Relaxed structures from a DFT study of these cases:
- the reaction [C2H3O2]* + Mo(C6H6)2 → [C2H3O2]Mo(C6H6)* + C6H6 at a full inhibitor layer of acetic acid (bound by AcOH + OH* → C2H3O2* + H2O; 5.4 per nm²) on amorphous Al2O3 with 7.2 OH per nm²
- the reaction Mo(C6H6)2 → Mo(C6H6)* + C6H6 at a full inhibitor layer of acetic acid (bound by AcOH + OH* → C2H3O2* + H2O; 5.4 per nm²) on amorphous Al2O3 with 7.2 OH per nm²
- Mo(C6H6)2 adsorbed on a full inhibitor layer of acetic acid (bound by AcOH + OH* → C2H3O2* + H2O; 5.4 per nm²), less one molecule per cell, on amorphous Al2O3 with 7.2 OH per nm²
- the reaction Mo(C6H6)2 → Mo(C6H6)* + C6H6 at a full inhibitor layer of acetic acid (bound by AcOH + OH* → C2H3O2* + H2O; 5.4 per nm²), less one molecule per cell, on amorphous Al2O3 with 7.2 OH per nm²
- the reaction [C2H3O2]* + Mo(C6H6)2 → [C2H3O2]Mo(C6H6)* + C6H6 at a full inhibitor layer of acetic acid (bound by AcOH + OH* → C2H3O2* + H2O; 5.4 per nm²), less one molecule per cell, on amorphous Al2O3 with 7.2 OH per nm²

They can include metastable forms and reference structures, such as a clean host or a free molecule. Learned potentials proposed many of the starting structures, and made any amorphous part.

A slab (Al36C10H24O66), relaxed in r2SCAN+rVV10 with the first 52 atoms held:
136
Lattice="10.3634 0 0 -0.0736 10.699 0 0 0 27.5" pbc="T T F"
H 0.559 4.656 6
H 9.607 0.713 6.199
H 5.632 10.403 6.731
O 0.467 5.129 6.829
O 9.748 10.666 6.761
H 9.216 6.821 7.071
O 5.081 10.394 7.52
H 5.85 3.325 7.611
H 1.074 0.032 7.696
O 8.667 6.339 7.703
O 9.895 2.857 7.856
O 7.309 9.059 7.923
O 7.394 1.112 8.008
O 5.21 2.731 8.013
O 2.407 3.369 8.13
Al 9.449 4.684 8.081
Al 1.776 5.05 8.104
O 2.843 6.349 8.106
Al 8.641 10.293 8.097
O 1.708 0.529 8.281
Al 1.059 2.227 8.485
Al 5.694 1.061 8.626
O 7.882 4.029 8.639
O 9.609 8.793 8.656
Al 8.473 2.212 8.85
Al 5.698 9.097 8.78
Al 8.071 7.672 8.858
O 3.776 9.044 9.201
Al 3.864 3.176 9.336
O 0.419 4.942 9.326
O 9.387 0.712 9.424
Al 3.141 7.388 9.432
O 4.031 1.361 9.509
O 6.329 7.542 9.528
Al 2.936 10.63 9.5
O 5.972 10.427 9.972
Al 6.879 4.149 10.114
O 0.801 2.328 10.245
O 5.134 4.168 10.174
Al 10.305 8.272 10.16
O 1.593 7.613 10.329
O 9.011 7.104 10.36
O 7.605 2.534 10.503
O 2.728 4.054 10.619
Al 0.226 0.58 10.739
O 4.096 6.629 10.674
Al 0.954 4.024 10.781
O 1.936 10.629 10.955
O 7.274 5.504 11.122
Al 5.875 6.843 11.183
O 9.971 9.604 11.252
Al 4.009 4.947 11.604
Al 5.879 10.164 11.637
Al 8.892 5.907 11.673
O 10.041 4.528 11.908
Al 8.046 1.873 12.093
Al 1.998 7.294 12.115
O 6.381 8.496 12.138
O 9.722 1.274 12.229
O 4.42 10.613 12.545
O 6.851 0.661 12.563
O 2.447 5.638 12.575
O 5.266 5.944 12.623
O 0.326 7.48 12.743
Al 2.57 10.434 12.702
O 4.533 3.598 12.772
Al 10.072 9.135 12.922
O 2.881 8.564 13.036
O 7.707 3.216 13.189
O 2.354 1.454 13.376
O 8.595 5.92 13.421
O 0.882 10.245 13.541
Al 0.417 1.255 13.723
Al 3.564 2.595 13.849
Al 6.072 3.488 13.757
Al 9.495 4.304 13.778
Al 6.939 8.566 13.862
O 8.723 8.585 13.938
Al 5.531 0.401 14.006
O 0.154 2.912 14.225
Al 2.137 5.359 14.306
Al 5.081 6.136 14.319
Al 9.7 6.957 14.428
O 5.188 2.045 14.523
O 0.44 5.52 14.612
O 5.526 7.802 14.656
Al 3.656 8.344 14.677
O 6.777 10.121 14.745
O 2.877 3.844 14.9
O 3.418 6.493 14.859
O 6.107 4.847 14.968
O 4.106 10.146 14.957
O 9.505 0.898 15.197
O 0.52 8.031 15.424
O 8.722 4.007 15.499
O 8.388 6.723 15.828
Al 8.135 10.583 15.767
Al 9.73 2.586 15.885
H 2.829 3.732 15.941
H 3.887 10.418 15.853
Al 7.554 5.155 16.009
O 2.536 8.56 16.144
C 1.381 8.057 16.334
H 8.308 7.497 16.42
O 0.91 2.628 16.776
O 7.233 0.897 16.922
O 8.427 9.205 16.89
O 2.708 3.726 17.403
O 8.741 2.419 17.51
O 6.823 5.09 17.625
C 7.708 1.759 17.74
C 1.6 3.226 17.677
H 0.152 6.934 17.689
C 1.087 7.491 17.685
H 1.911 6.838 17.976
C 8.796 9.495 18.138
H 1.045 8.308 18.41
O 9.481 10.463 18.404
H 6.022 2.514 18.745
C 7.527 5.244 18.722
O 8.745 5.358 18.73
C 6.943 1.983 18.999
H 7.2 8.396 19.015
C 1.042 3.294 19.062
H 0.187 3.976 19.054
H 8.749 7.569 19.066
C 8.27 8.546 19.17
H 0.658 2.314 19.347
H 6.662 1.025 19.435
H 7.525 2.571 19.703
H 1.792 3.647 19.764
H 5.798 4.724 19.901
C 6.703 5.323 19.98
H 6.397 6.363 20.116
H 8.464 8.934 20.167
H 7.298 5.031 20.842

A slab (Al36C16H30MoO66), relaxed in r2SCAN+rVV10 with the first 52 atoms held:
149
Lattice="10.3634 0 0 -0.0736 10.699 0 0 0 30" pbc="T T F"
H 0.559 4.656 6
H 9.607 0.713 6.199
H 5.632 10.403 6.731
O 0.467 5.129 6.829
O 9.748 10.666 6.761
H 9.216 6.821 7.071
O 5.081 10.394 7.52
H 5.85 3.325 7.611
H 1.074 0.032 7.696
O 8.667 6.339 7.703
O 9.895 2.857 7.856
O 7.309 9.059 7.923
O 7.394 1.112 8.008
O 5.21 2.731 8.013
O 2.407 3.369 8.13
Al 9.449 4.684 8.081
Al 1.776 5.05 8.104
O 2.843 6.349 8.106
Al 8.641 10.293 8.097
O 1.708 0.529 8.281
Al 1.059 2.227 8.485
Al 5.694 1.061 8.626
O 7.882 4.029 8.639
O 9.609 8.793 8.656
Al 8.473 2.212 8.85
Al 5.698 9.097 8.78
Al 8.071 7.672 8.858
O 3.776 9.044 9.201
Al 3.864 3.176 9.336
O 0.419 4.942 9.326
O 9.387 0.712 9.424
Al 3.141 7.388 9.432
O 4.031 1.361 9.509
O 6.329 7.542 9.528
Al 2.936 10.63 9.5
O 5.972 10.427 9.972
Al 6.879 4.149 10.114
O 0.801 2.328 10.245
O 5.134 4.168 10.174
Al 10.305 8.272 10.16
O 1.593 7.613 10.329
O 9.011 7.104 10.36
O 7.605 2.534 10.503
O 2.728 4.054 10.619
Al 0.226 0.58 10.739
O 4.096 6.629 10.674
Al 0.954 4.024 10.781
O 1.936 10.629 10.955
O 7.274 5.504 11.122
Al 5.875 6.843 11.183
O 9.971 9.604 11.252
Al 4.009 4.947 11.604
Al 5.871 10.174 11.643
Al 8.889 5.913 11.693
O 10.048 4.534 11.916
Al 8.053 1.873 12.096
Al 1.99 7.28 12.099
O 6.366 8.507 12.132
O 9.729 1.267 12.244
O 6.852 0.66 12.573
O 2.437 5.626 12.557
O 5.278 5.929 12.606
O 4.421 10.614 12.599
Al 2.556 10.414 12.665
O 4.532 3.58 12.764
O 0.362 7.5 12.785
O 2.92 8.561 12.947
Al 10.066 9.126 12.928
O 7.71 3.205 13.194
O 8.62 5.941 13.443
O 2.397 1.39 13.475
O 0.886 10.234 13.538
Al 6.075 3.463 13.744
Al 0.391 1.233 13.768
Al 9.525 4.341 13.806
Al 3.569 2.603 13.867
Al 6.944 8.595 13.856
O 8.698 8.591 13.902
Al 5.543 0.408 14.036
O 0.159 2.911 14.236
Al 2.144 5.363 14.296
Al 5.136 6.109 14.302
O 5.182 2.041 14.538
Al 9.678 7.005 14.534
Al 3.708 8.266 14.548
O 0.454 5.557 14.63
O 5.53 7.807 14.61
O 3.477 6.444 14.793
O 6.757 10.137 14.782
O 2.864 3.844 14.89
O 6.116 4.808 14.945
H 3.287 10.689 15.041
O 4.066 10.103 15.118
O 9.511 0.904 15.257
O 8.738 4.029 15.523
O 0.164 8.156 15.72
O 8.263 6.715 15.838
O 2.388 8.448 15.772
Al 8.089 10.637 15.849
Al 9.753 2.618 15.916
H 2.853 3.801 15.944
Al 7.514 5.12 16.039
H 8.188 7.489 16.431
C 1.264 8.028 16.432
O 0.931 2.823 16.8
O 7.228 1.05 16.942
H 0.841 5.987 16.895
O 8.2 9.204 16.926
Mo 2.834 9.664 17.241
C 1.381 6.832 17.332
O 2.709 3.977 17.363
H 2.423 6.56 17.496
O 8.844 2.436 17.56
C 1.564 3.56 17.639
O 6.663 5.03 17.571
C 7.79 1.816 17.809
H 3.281 1.865 17.845
H 5.283 0.449 18.051
C 8.684 9.38 18.146
C 3.191 0.89 18.295
H 0.928 7.039 18.304
H 1.001 0.883 18.435
C 4.358 0.114 18.499
O 9.172 10.439 18.5
C 1.913 0.34 18.629
H 9.026 7.316 18.609
H 10.313 4.331 18.801
C 7.057 5.135 18.823
C 4.202 9.464 18.929
H 6.136 2.391 18.997
C 0.931 3.877 18.953
C 8.543 8.193 19.043
H 5.09 8.847 18.967
C 7.137 1.979 19.136
H 7.486 7.939 19.144
O 8.225 5.146 19.167
C 1.769 9.74 19.201
C 2.926 8.926 19.293
H 0.795 9.311 19.387
H 0.756 2.945 19.495
H 1.573 4.531 19.537
H 5.094 4.598 19.513
H 7.019 0.999 19.597
H 2.843 7.895 19.61
H 5.517 6.282 19.721
H 7.731 2.63 19.77
C 5.911 5.264 19.79
H 8.96 8.397 20.025
H 6.244 5.084 20.809

A slab (Al36C10H24O66), relaxed in r2SCAN+rVV10 with the first 52 atoms held:
136
Lattice="10.3634 0 0 -0.0736 10.699 0 0 0 27.5" pbc="T T F"
H 0.559 4.656 6
H 9.607 0.713 6.199
H 5.632 10.403 6.731
O 0.467 5.129 6.829
O 9.748 10.666 6.761
H 9.216 6.821 7.071
O 5.081 10.394 7.52
H 5.85 3.325 7.611
H 1.074 0.032 7.696
O 8.667 6.339 7.703
O 9.895 2.857 7.856
O 7.309 9.059 7.923
O 7.394 1.112 8.008
O 5.21 2.731 8.013
O 2.407 3.369 8.13
Al 9.449 4.684 8.081
Al 1.776 5.05 8.104
O 2.843 6.349 8.106
Al 8.641 10.293 8.097
O 1.708 0.529 8.281
Al 1.059 2.227 8.485
Al 5.694 1.061 8.626
O 7.882 4.029 8.639
O 9.609 8.793 8.656
Al 8.473 2.212 8.85
Al 5.698 9.097 8.78
Al 8.071 7.672 8.858
O 3.776 9.044 9.201
Al 3.864 3.176 9.336
O 0.419 4.942 9.326
O 9.387 0.712 9.424
Al 3.141 7.388 9.432
O 4.031 1.361 9.509
O 6.329 7.542 9.528
Al 2.936 10.63 9.5
O 5.972 10.427 9.972
Al 6.879 4.149 10.114
O 0.801 2.328 10.245
O 5.134 4.168 10.174
Al 10.305 8.272 10.16
O 1.593 7.613 10.329
O 9.011 7.104 10.36
O 7.605 2.534 10.503
O 2.728 4.054 10.619
Al 0.226 0.58 10.739
O 4.096 6.629 10.674
Al 0.954 4.024 10.781
O 1.936 10.629 10.955
O 7.274 5.504 11.122
Al 5.875 6.843 11.183
O 9.971 9.604 11.252
Al 4.009 4.947 11.604
Al 5.89 10.167 11.637
Al 8.893 5.906 11.687
O 10.041 4.506 11.931
Al 8.063 1.857 12.099
Al 1.975 7.3 12.1
O 6.371 8.49 12.135
O 9.75 1.27 12.28
O 4.405 10.593 12.508
O 6.834 0.68 12.555
O 2.436 5.662 12.551
O 5.272 5.944 12.62
O 0.296 7.464 12.735
Al 2.563 10.394 12.673
O 4.53 3.623 12.786
Al 10.042 9.125 12.918
O 2.874 8.529 13.033
O 2.332 1.434 13.221
O 7.72 3.199 13.216
O 8.566 5.892 13.436
O 0.89 10.176 13.566
Al 0.464 1.176 13.823
Al 3.51 2.574 13.756
Al 6.061 3.443 13.761
Al 9.476 4.278 13.801
Al 6.907 8.555 13.864
O 8.686 8.574 13.915
Al 5.422 0.372 14.011
O 0.216 2.881 14.337
Al 2.107 5.405 14.275
Al 5.085 6.119 14.311
Al 9.663 6.956 14.438
O 5.107 2.031 14.5
H 1.532 3.327 14.645
O 0.404 5.506 14.596
O 2.514 3.72 14.689
O 5.489 7.791 14.656
Al 3.624 8.317 14.693
O 6.678 10.111 14.709
O 3.427 6.423 14.881
O 6.083 4.806 14.979
O 4.017 10.128 14.963
O 9.398 0.889 15.185
O 8.709 3.941 15.532
O 0.416 7.996 15.508
H 3.323 10.607 15.461
O 1.889 1.006 15.806
O 8.343 6.695 15.798
Al 7.987 10.629 15.751
Al 9.668 2.512 15.97
Al 7.541 5.115 15.988
O 2.479 8.521 16.12
C 1.258 8.305 16.389
H 8.516 7.096 16.671
O 7.048 1.059 16.786
C 1.83 1.804 16.765
O 0.81 2.547 16.992
O 8.273 9.389 16.952
H 6.24 7.842 17.327
H 3.816 1.318 17.427
H 5.553 9.436 17.53
O 8.696 2.303 17.588
C 7.557 1.791 17.704
C 2.984 1.959 17.71
H 3.302 3.003 17.698
O 6.96 5.07 17.667
C 0.824 8.462 17.805
H 0.179 9.342 17.877
C 6.227 8.706 17.991
H 0.198 7.62 18.106
C 7.587 9.344 18.102
O 8.442 6.527 18.508
H 1.68 8.569 18.464
H 5.926 2.727 18.635
H 2.658 1.73 18.725
C 7.518 5.738 18.659
C 6.734 2.048 18.917
H 5.844 8.44 18.973
O 8.012 9.828 19.126
H 6.303 1.113 19.268
H 7.335 2.506 19.696
H 5.963 4.999 19.965
C 6.937 5.476 20.019
H 7.624 4.825 20.564
H 6.885 6.414 20.568

A slab (Al36C16H30MoO66), relaxed in r2SCAN+rVV10 with the first 52 atoms held:
149
Lattice="10.3634 0 0 -0.0736 10.699 0 0 0 30" pbc="T T F"
H 0.559 4.656 6
H 9.607 0.713 6.199
H 5.632 10.403 6.731
O 0.467 5.129 6.829
O 9.748 10.666 6.761
H 9.216 6.821 7.071
O 5.081 10.394 7.52
H 5.85 3.325 7.611
H 1.074 0.032 7.696
O 8.667 6.339 7.703
O 9.895 2.857 7.856
O 7.309 9.059 7.923
O 7.394 1.112 8.008
O 5.21 2.731 8.013
O 2.407 3.369 8.13
Al 9.449 4.684 8.081
Al 1.776 5.05 8.104
O 2.843 6.349 8.106
Al 8.641 10.293 8.097
O 1.708 0.529 8.281
Al 1.059 2.227 8.485
Al 5.694 1.061 8.626
O 7.882 4.029 8.639
O 9.609 8.793 8.656
Al 8.473 2.212 8.85
Al 5.698 9.097 8.78
Al 8.071 7.672 8.858
O 3.776 9.044 9.201
Al 3.864 3.176 9.336
O 0.419 4.942 9.326
O 9.387 0.712 9.424
Al 3.141 7.388 9.432
O 4.031 1.361 9.509
O 6.329 7.542 9.528
Al 2.936 10.63 9.5
O 5.972 10.427 9.972
Al 6.879 4.149 10.114
O 0.801 2.328 10.245
O 5.134 4.168 10.174
Al 10.305 8.272 10.16
O 1.593 7.613 10.329
O 9.011 7.104 10.36
O 7.605 2.534 10.503
O 2.728 4.054 10.619
Al 0.226 0.58 10.739
O 4.096 6.629 10.674
Al 0.954 4.024 10.781
O 1.936 10.629 10.955
O 7.274 5.504 11.122
Al 5.875 6.843 11.183
O 9.971 9.604 11.252
Al 4.009 4.947 11.604
Al 5.89 10.165 11.635
Al 8.892 5.906 11.688
O 10.043 4.506 11.933
Al 8.066 1.853 12.103
Al 1.974 7.298 12.096
O 6.367 8.492 12.144
O 9.753 1.267 12.292
O 2.433 5.659 12.549
O 4.406 10.606 12.497
O 6.84 0.669 12.567
O 5.274 5.94 12.613
O 0.307 7.471 12.748
Al 2.563 10.4 12.672
O 4.523 3.623 12.783
Al 10.04 9.128 12.92
O 2.883 8.533 13.007
O 2.327 1.438 13.22
O 7.711 3.198 13.21
O 8.57 5.891 13.436
O 0.888 10.174 13.577
Al 3.504 2.576 13.754
Al 6.056 3.447 13.751
Al 9.479 4.286 13.803
Al 0.466 1.173 13.853
Al 6.914 8.571 13.877
O 8.686 8.564 13.906
Al 5.427 0.38 14.001
Al 2.104 5.404 14.272
Al 5.086 6.125 14.298
O 0.201 2.882 14.354
O 5.104 2.037 14.499
Al 9.657 6.962 14.452
O 0.404 5.511 14.602
H 1.53 3.326 14.666
O 2.511 3.718 14.7
O 5.489 7.796 14.654
Al 3.636 8.32 14.655
O 6.667 10.118 14.745
O 3.431 6.422 14.862
O 4.005 10.136 14.924
O 6.069 4.809 14.969
O 9.329 0.909 15.217
O 8.686 3.957 15.524
H 3.324 10.591 15.454
O 0.389 8.002 15.569
O 1.793 0.989 15.76
O 8.334 6.702 15.795
Al 7.907 10.697 15.837
Al 9.624 2.527 15.972
Al 7.528 5.138 15.971
O 2.494 8.518 16.06
C 1.278 8.354 16.38
H 8.433 7.161 16.667
O 6.934 1.109 16.848
C 1.743 1.732 16.767
O 0.758 2.511 17.012
O 8.292 9.454 16.979
H 3.823 1.764 17.209
H 4.493 4.494 17.353
H 4.338 6.244 17.358
O 8.633 2.327 17.583
C 2.874 1.722 17.748
C 7.454 1.908 17.706
O 7.027 5.16 17.655
C 0.93 8.634 17.801
H 0.379 9.577 17.838
C 4.621 5.383 17.973
H 0.276 7.851 18.189
C 8.223 8.908 18.166
H 2.854 0.774 18.291
O 8.339 7.66 18.257
C 6.03 5.527 18.441
H 1.83 8.717 18.405
H 2.788 2.541 18.459
H 5.602 2.466 18.585
H 3.951 5.352 18.831
C 6.641 2.323 18.88
H 1.125 5.853 18.923
H 10.264 3.673 19.099
H 8.68 0.002 19.273
H 7.064 3.217 19.337
C 8.097 9.742 19.39
H 6.656 1.514 19.615
O 6.331 5.963 19.554
Mo 8.557 6.059 19.63
H 7.043 9.939 19.617
C 0.395 5.706 19.713
C 10.053 4.466 19.804
H 8.509 9.182 20.231
H 0.509 7.743 20.47
C 0.051 6.766 20.595
C 9.103 4.259 20.845
H 8.588 3.31 20.931
C 9.392 6.606 21.576
C 8.739 5.34 21.691
H 9.124 7.423 22.234
H 7.916 5.227 22.386

A slab (Al36C10H24O66), relaxed in r2SCAN+rVV10 with the first 52 atoms held:
136
Lattice="10.3634 0 0 -0.0736 10.699 0 0 0 27.5" pbc="T T F"
H 0.559 4.656 6
H 9.607 0.713 6.199
H 5.632 10.403 6.731
O 0.467 5.129 6.829
O 9.748 10.666 6.761
H 9.216 6.821 7.071
O 5.081 10.394 7.52
H 5.85 3.325 7.611
H 1.074 0.032 7.696
O 8.667 6.339 7.703
O 9.895 2.857 7.856
O 7.309 9.059 7.923
O 7.394 1.112 8.008
O 5.21 2.731 8.013
O 2.407 3.369 8.13
Al 9.449 4.684 8.081
Al 1.776 5.05 8.104
O 2.843 6.349 8.106
Al 8.641 10.293 8.097
O 1.708 0.529 8.281
Al 1.059 2.227 8.485
Al 5.694 1.061 8.626
O 7.882 4.029 8.639
O 9.609 8.793 8.656
Al 8.473 2.212 8.85
Al 5.698 9.097 8.78
Al 8.071 7.672 8.858
O 3.776 9.044 9.201
Al 3.864 3.176 9.336
O 0.419 4.942 9.326
O 9.387 0.712 9.424
Al 3.141 7.388 9.432
O 4.031 1.361 9.509
O 6.329 7.542 9.528
Al 2.936 10.63 9.5
O 5.972 10.427 9.972
Al 6.879 4.149 10.114
O 0.801 2.328 10.245
O 5.134 4.168 10.174
Al 10.305 8.272 10.16
O 1.593 7.613 10.329
O 9.011 7.104 10.36
O 7.605 2.534 10.503
O 2.728 4.054 10.619
Al 0.226 0.58 10.739
O 4.096 6.629 10.674
Al 0.954 4.024 10.781
O 1.936 10.629 10.955
O 7.274 5.504 11.122
Al 5.875 6.843 11.183
O 9.971 9.604 11.252
Al 4.009 4.947 11.604
Al 5.883 10.171 11.634
Al 8.892 5.905 11.672
O 10.036 4.521 11.908
Al 8.042 1.878 12.097
Al 2.002 7.326 12.102
O 6.385 8.506 12.142
O 9.718 1.274 12.231
O 2.44 5.674 12.545
O 4.428 10.636 12.524
O 6.864 0.654 12.563
O 5.283 5.939 12.612
O 0.33 7.485 12.743
Al 2.586 10.45 12.693
O 4.444 3.647 12.898
Al 10.074 9.137 12.923
O 2.894 8.579 13.029
O 7.689 3.224 13.194
O 2.343 1.47 13.342
O 8.591 5.913 13.421
O 0.892 10.24 13.538
Al 0.439 1.25 13.699
Al 6.044 3.494 13.766
Al 9.48 4.298 13.776
Al 6.949 8.606 13.865
O 8.726 8.576 13.938
Al 5.533 0.407 14.007
Al 3.523 2.562 14.019
O 0.149 2.905 14.214
Al 2.127 5.428 14.263
Al 5.104 6.154 14.302
Al 9.693 6.957 14.423
O 5.218 2.046 14.534
O 0.433 5.525 14.609
O 5.548 7.818 14.653
Al 3.672 8.373 14.677
O 3.438 6.507 14.837
O 6.801 10.161 14.764
O 2.709 3.88 14.922
O 6.109 4.859 14.981
O 4.14 10.137 14.952
O 9.568 0.872 15.245
O 0.513 8.037 15.426
O 8.745 3.981 15.526
H 2.042 3.499 15.553
H 3.686 10.634 15.658
O 8.417 6.692 15.847
Al 8.131 10.629 15.818
Al 9.794 2.579 15.889
Al 7.563 5.129 16.017
O 2.953 1.476 16.119
O 2.536 8.562 16.14
C 1.368 8.105 16.341
H 8.268 7.509 16.365
O 1.138 2.639 16.635
C 1.979 1.666 16.864
O 8.32 9.174 16.881
O 7.364 1.019 16.997
H 4.411 5.632 17.272
H 5.458 7.048 17.284
O 9.033 2.365 17.582
O 7.068 4.987 17.678
H 0.163 7.004 17.717
C 1.028 7.663 17.728
C 7.95 1.783 17.847
C 5.042 6.254 17.912
H 0.737 0.389 18.016
C 1.737 0.827 18.069
H 2.496 0.055 18.164
H 1.885 7.165 18.177
C 8.577 9.266 18.182
H 0.802 8.543 18.336
C 6.135 5.404 18.518
H 8.258 7.159 18.551
H 4.431 6.691 18.698
O 9.166 10.216 18.663
H 1.731 1.469 18.952
C 8.06 8.128 19.011
H 6.974 8.226 19.093
H 6.382 1.458 19.249
C 7.327 1.988 19.176
H 7.188 3.055 19.362
O 6.158 5.113 19.693
H 8.023 1.611 19.927
H 8.49 8.162 20.008

A slab (Al36C16H30MoO66), relaxed in r2SCAN+rVV10 with the first 52 atoms held:
149
Lattice="10.3634 0 0 -0.0736 10.699 0 0 0 30" pbc="T T F"
H 0.559 4.656 6
H 9.607 0.713 6.199
H 5.632 10.403 6.731
O 0.467 5.129 6.829
O 9.748 10.666 6.761
H 9.216 6.821 7.071
O 5.081 10.394 7.52
H 5.85 3.325 7.611
H 1.074 0.032 7.696
O 8.667 6.339 7.703
O 9.895 2.857 7.856
O 7.309 9.059 7.923
O 7.394 1.112 8.008
O 5.21 2.731 8.013
O 2.407 3.369 8.13
Al 9.449 4.684 8.081
Al 1.776 5.05 8.104
O 2.843 6.349 8.106
Al 8.641 10.293 8.097
O 1.708 0.529 8.281
Al 1.059 2.227 8.485
Al 5.694 1.061 8.626
O 7.882 4.029 8.639
O 9.609 8.793 8.656
Al 8.473 2.212 8.85
Al 5.698 9.097 8.78
Al 8.071 7.672 8.858
O 3.776 9.044 9.201
Al 3.864 3.176 9.336
O 0.419 4.942 9.326
O 9.387 0.712 9.424
Al 3.141 7.388 9.432
O 4.031 1.361 9.509
O 6.329 7.542 9.528
Al 2.936 10.63 9.5
O 5.972 10.427 9.972
Al 6.879 4.149 10.114
O 0.801 2.328 10.245
O 5.134 4.168 10.174
Al 10.305 8.272 10.16
O 1.593 7.613 10.329
O 9.011 7.104 10.36
O 7.605 2.534 10.503
O 2.728 4.054 10.619
Al 0.226 0.58 10.739
O 4.096 6.629 10.674
Al 0.954 4.024 10.781
O 1.936 10.629 10.955
O 7.274 5.504 11.122
Al 5.875 6.843 11.183
O 9.971 9.604 11.252
Al 4.009 4.947 11.604
Al 5.871 10.165 11.636
Al 8.894 5.908 11.681
O 10.036 4.518 11.905
Al 8.041 1.867 12.092
Al 1.993 7.292 12.109
O 6.383 8.507 12.144
O 9.714 1.262 12.233
O 4.415 10.613 12.549
O 6.843 0.658 12.565
O 2.449 5.642 12.568
O 5.274 5.944 12.612
O 0.317 7.461 12.728
Al 2.564 10.419 12.702
O 4.508 3.623 12.809
Al 10.062 9.113 12.919
O 2.882 8.555 13.033
O 7.698 3.207 13.193
O 2.348 1.426 13.389
O 8.593 5.899 13.43
O 0.875 10.219 13.535
Al 0.403 1.222 13.731
Al 3.547 2.581 13.847
Al 6.066 3.482 13.765
Al 9.491 4.285 13.778
Al 6.945 8.606 13.871
O 8.72 8.557 13.941
Al 5.531 0.403 14.013
O 0.16 2.891 14.21
Al 2.138 5.368 14.297
Al 5.111 6.147 14.303
Al 9.699 6.933 14.442
O 5.174 2.045 14.522
O 0.44 5.497 14.6
O 5.538 7.816 14.647
Al 3.66 8.338 14.672
O 3.445 6.467 14.848
O 6.796 10.163 14.778
O 2.745 3.785 14.889
O 6.113 4.847 14.958
O 4.119 10.138 14.959
O 9.554 0.88 15.239
O 0.535 8 15.417
O 8.735 3.968 15.518
H 2.086 3.414 15.566
Al 8.138 10.626 15.839
Al 9.819 2.592 15.903
O 8.423 6.669 15.867
H 3.916 10.388 15.867
Al 7.559 5.113 16.016
O 2.551 8.549 16.129
C 1.391 8.051 16.34
H 8.278 7.488 16.385
O 1.108 2.804 16.624
O 8.314 9.15 16.877
O 7.362 1.012 17.011
H 4.4 6.776 17.193
H 6.048 7.411 17.417
O 9.01 2.392 17.583
O 6.875 4.954 17.617
H 0.124 7.056 17.732
C 1.097 7.538 17.698
C 7.937 1.798 17.852
C 1.618 2.934 17.852
C 5.275 6.777 17.851
H 1.867 6.818 18.021
C 5.716 5.368 18.091
C 8.759 9.3 18.125
O 2.173 4.002 18.161
H 1.139 8.36 18.419
H 2.459 1.108 18.515
O 9.393 10.28 18.462
H 0.701 1.159 18.631
H 8.302 7.232 18.615
C 1.603 1.754 18.753
O 4.994 4.61 18.756
H 4.923 7.182 18.806
H 6.431 2.705 18.998
C 8.367 8.214 19.084
C 7.272 2.022 19.158
H 6.877 1.084 19.543
H 7.373 8.454 19.471
H 1.722 2.091 19.784
Mo 3.155 4.865 19.808
H 7.96 2.478 19.863
H 9.059 8.192 19.922
H 0.638 6.405 20.242
H 2.742 7.784 20.319
C 1.522 6.018 20.737
C 2.729 6.787 20.75
H 0.61 4.1 21.202
C 1.502 4.71 21.287
C 3.899 6.265 21.376
H 4.821 6.836 21.372
C 2.7 4.152 21.82
C 3.89 4.942 21.887
H 2.71 3.132 22.185
H 4.807 4.497 22.255
